Relaxed point defects in LuC2Ti4O4 (P2/m)

Each is one defect in a periodic cell, named by the atoms that it adds and removes. Nearby atoms may have rearranged, and its site needn't be the most stable one. Unless it was free, the lattice is the bulk crystal's, which may come from another functional.

One interstitial He atom (C12HeLu6O24Ti24), relaxed in r2SCAN with the lattice free:
67
Lattice="5.0873 0 7.7343 5.2535 0 -7.7925 -5.1704 9.2182 0.0291" pbc="T T T"
Ti 4.395 1.538 -6.644
Ti 1.886 6.141 -6.571
O 3.629 3.072 -5.439
O 0.867 7.682 -5.276
Lu 5.21 0.003 -3.92
Lu 5.235 3.073 -3.919
Lu 0.039 6.143 -3.891
He 2.648 7.682 -3.902
O 4.382 1.541 -2.551
O 4.392 4.613 -2.554
O -0.788 4.605 -2.522
O -0.79 7.682 -2.522
O 1.682 0.003 -2.368
O 6.828 0.011 -2.394
O 1.671 3.072 -2.37
O 6.842 3.074 -2.4
O 1.657 6.134 -2.365
Ti 8.585 0.004 -1.267
Ti 3.413 -0.001 -1.232
Ti 0.906 1.538 -1.165
Ti 6.074 1.536 -1.196
Ti 3.412 3.071 -1.238
Ti 0.904 4.609 -1.167
Ti 6.076 4.607 -1.194
Ti -1.757 6.146 -1.203
Ti 3.415 6.141 -1.238
Ti 0.901 7.682 -1.169
C 7.779 1.537 -0.054
C 0.024 0.002 -0.008
C 5.194 0 -0.037
C 2.609 1.537 -0.021
C 0.023 3.072 -0.008
C 5.194 3.074 -0.037
C -2.562 4.608 0.009
C 2.609 4.608 -0.025
C 0.024 6.145 -0.008
C 5.194 6.144 -0.037
C -2.56 7.682 0.014
C 2.607 7.682 -0.031
Ti 4.314 1.536 1.122
Ti 4.312 4.608 1.119
Ti 4.31 7.682 1.116
Ti 1.803 0.004 1.192
Ti 6.975 -0.001 1.157
Ti 1.805 3.074 1.192
Ti 6.975 3.071 1.163
Ti -0.857 4.61 1.151
Ti 1.805 6.146 1.186
Ti -0.854 7.682 1.152
O 3.56 0.011 2.32
O 8.706 0.003 2.293
O 3.546 3.074 2.325
O -1.61 6.134 2.349
O 3.536 6.143 2.322
O 0.826 1.533 2.508
O 6.006 1.541 2.476
O 0.836 4.605 2.505
O 5.996 4.613 2.479
O 0.837 7.682 2.505
Lu 5.179 0.003 3.845
Lu 5.152 3.073 3.844
Lu 0.008 6.142 3.874
O 4.309 1.532 5.209
O -0.82 7.682 5.259
O 1.599 6.143 5.395
Ti 3.329 3.074 6.525
Ti 0.825 7.682 6.602
